Relaxed crystal structures

Cd2Sn2SbP3 (C2), relaxed in r2SCAN:
{"group": "C2", "cell": {"a": 13.323, "b": 6.061, "c": 6.115, "beta": 116.62}, "sites": [["Cd", "4c", 0.1354, 0, 0.8635], ["Sn", "4c", 0.1289, 0.5335, 0.3915], ["Sb", "2a", 0, 0.2618, 0], ["P", "2b", 0, 0.7669, 0.5], ["P", "4c", 0.2503, 0.2734, 0.7391]]}

SrZnPF (P4/nmm), relaxed in r2SCAN:
{"group": "P4/nmm", "origin": 2, "cell": {"a": 4.014, "c": 9.002}, "sites": [["Sr", "2c", 0.25, 0.25, 0.3411], ["Zn", "2a", 0.75, 0.25, 0], ["P", "2c", 0.25, 0.25, 0.8389], ["F", "2b", 0.75, 0.25, 0.5]]}

CuGa3P2Se2 (Fmm2), relaxed in r2SCAN:
{"group": "Fmm2", "cell": {"a": 7.858, "b": 7.763, "c": 11.042}, "sites": [["Cu", "4a", 0, 0, 0], ["Ga", "4a", 0, 0, 0.4998], ["Ga", "8b", 0.25, 0.25, 0.2227], ["P", "8d", 0.2433, 0, 0.1054], ["Se", "8c", 0, 0.2475, 0.8619]]}

LiGa3P2Se2 (Fmm2), relaxed in r2SCAN:
{"group": "Fmm2", "cell": {"a": 7.979, "b": 7.832, "c": 11.121}, "sites": [["Li", "4a", 0, 0, 0], ["Ga", "4a", 0, 0, 0.5163], ["Ga", "8b", 0.25, 0.25, 0.2371], ["P", "8d", 0.2495, 0, 0.1229], ["Se", "8c", 0, 0.2568, 0.8732]]}

LiGa3P2Se2 (P-4m2), relaxed in r2SCAN:
{"group": "P-4m2", "cell": {"a": 3.881, "c": 11.486}, "sites": [["Li", "1a", 0, 0, 0], ["Ga", "1d", 0, 0, 0.5], ["Ga", "2f", 0.5, 0.5, 0.265], ["P", "2g", 0, 0.5, 0.3821], ["Se", "2g", 0, 0.5, 0.8617]]}
